Relaxed surfaces of La2O3 (P-3m1)

Miller indices refer to the conventional cell with roughly a = 3.9 Å, c = 6.1 Å. A slab's termination, or an adsorbate's site, needn't be the most stable one. Unless it was free, the lattice is the bulk crystal's, which may come from another functional.

A (01-11) slab (10 La and 15 O atoms), relaxed in r2SCAN:
25
Lattice="3.9353 0 0 -1.9676 7.0105 0 0 0 29.4162" pbc="T T F"
O 1.968 3.963 7.905
La 0 5.062 8.511
O 0 0.118 8.942
La 1.968 1.884 9.06
O 0 3.008 9.706
O 0 5.597 10.789
La 1.968 6.764 11.419
O 1.968 1.656 11.599
La 0 3.495 12
O 1.968 4.624 12.681
O 0 0.33 13.764
La 1.968 1.438 14.47
O 0 3.314 14.708
La 1.968 5.189 14.946
O 0 6.297 15.652
O 1.968 2.003 16.735
La 0 3.132 17.416
O 1.968 4.971 17.817
La 0 6.874 17.997
O 0 1.03 18.627
O 0 3.619 19.711
La 1.968 4.743 20.356
O 0 6.509 20.474
La 0 1.565 20.906
O 1.968 2.664 21.511

A (0001) slab (6 La and 9 O atoms), relaxed in r2SCAN:
15
Lattice="3.9353 0 0 -1.9676 3.4081 0 0 0 32.2287" pbc="T T F"
O 0 2.272 7.867
La 1.968 1.136 8.475
O 0 0 9.995
La 0 2.272 11.491
O 1.968 1.136 12.152
O 0 2.272 13.943
La 1.968 1.136 14.604
O 0 0 16.114
La 0 2.272 17.624
O 1.968 1.136 18.285
O 0 2.272 20.076
La 1.968 1.136 20.737
O 0 0 22.234
La 0 2.272 23.753
O 1.968 1.136 24.362

A (01-12) slab (24 La and 36 O atoms), relaxed in r2SCAN:
60
Lattice="7.8706 0 0 0 9.1647 0 0 0 29.3092" pbc="T T F"
O 0 5.624 7.98
O 3.935 6.049 8.023
La 1.807 7.071 8.212
La 6.064 7.071 8.212
O 0 8.574 8.183
La 0 4.267 9.849
La 3.935 4.431 9.792
O 1.9 5.635 10.054
O 5.97 5.635 10.054
O 2.105 8.516 10.127
O 5.766 8.516 10.127
La 0 0.539 10.242
O 2.12 2.655 10.239
O 5.75 2.655 10.239
La 3.935 0.769 10.584
La 1.976 6.918 12.005
La 5.895 6.918 12.005
O 0 8.189 12.142
O 0 5.002 12.283
O 3.935 5.078 12.253
O 0 1.877 12.392
O 3.935 8.207 12.388
O 3.935 1.893 12.591
La 1.935 3.178 12.735
La 5.935 3.178 12.735
La 0 0.26 14.205
La 3.935 0.294 14.36
O 1.945 1.546 14.596
O 5.926 1.546 14.596
O 1.945 4.498 14.714
O 5.926 4.498 14.714
O 1.859 7.604 14.655
O 6.011 7.604 14.655
La 3.935 5.749 14.949
La 0 5.783 15.104
La 1.935 2.866 16.574
La 5.935 2.866 16.574
O 3.935 4.151 16.719
O 0 4.166 16.917
O 3.935 7.001 16.922
O 0 1.041 17.026
O 3.935 0.966 17.056
O 0 7.019 17.168
La 1.976 8.29 17.304
La 5.895 8.29 17.304
La 3.935 5.274 18.725
O 2.12 3.389 19.07
O 5.75 3.389 19.07
La 0 5.504 19.067
O 2.105 6.693 19.183
O 5.766 6.693 19.183
O 1.9 0.408 19.255
O 5.97 0.408 19.255
La 3.935 1.612 19.518
La 0 1.776 19.46
O 0 6.634 21.126
La 1.807 8.138 21.097
La 6.064 8.138 21.097
O 0 0.42 21.329
O 3.935 9.159 21.286

A (11-22) slab (14 La and 21 O atoms), relaxed in r2SCAN:
35
Lattice="6.8161 0 0 0 7.2814 0 0 0 27.2543" pbc="T T F"
La 2.759 1.058 7.977
O 4.822 1.778 8.157
O 3.712 6.383 8.932
O 2.489 3.058 9.021
La 4.612 3.82 9.504
La 5.766 0.106 9.644
O 1.267 0.669 9.679
O 6.614 5.081 10.462
O 5.75 2.205 10.824
La 1.219 2.855 10.969
La 2.367 6.413 11.115
O 4.579 7.037 11.624
O 3.479 4.112 11.727
O 2.3 1.304 12.408
La 4.605 1.783 12.827
La 5.713 5.315 12.832
O 1.159 5.914 13.086
O 0 3.028 13.627
O 5.657 0.141 14.168
La 1.103 0.741 14.422
La 2.211 4.272 14.428
O 4.516 4.752 14.846
O 3.338 1.944 15.527
O 2.237 6.3 15.63
La 4.449 6.924 16.139
La 5.597 3.201 16.285
O 1.066 3.85 16.43
O 0.202 0.974 16.793
O 5.549 5.386 17.575
La 1.05 5.95 17.61
La 2.204 2.236 17.75
O 4.327 2.997 18.233
O 3.104 6.954 18.322
O 1.994 4.278 19.098
La 4.057 4.997 19.277
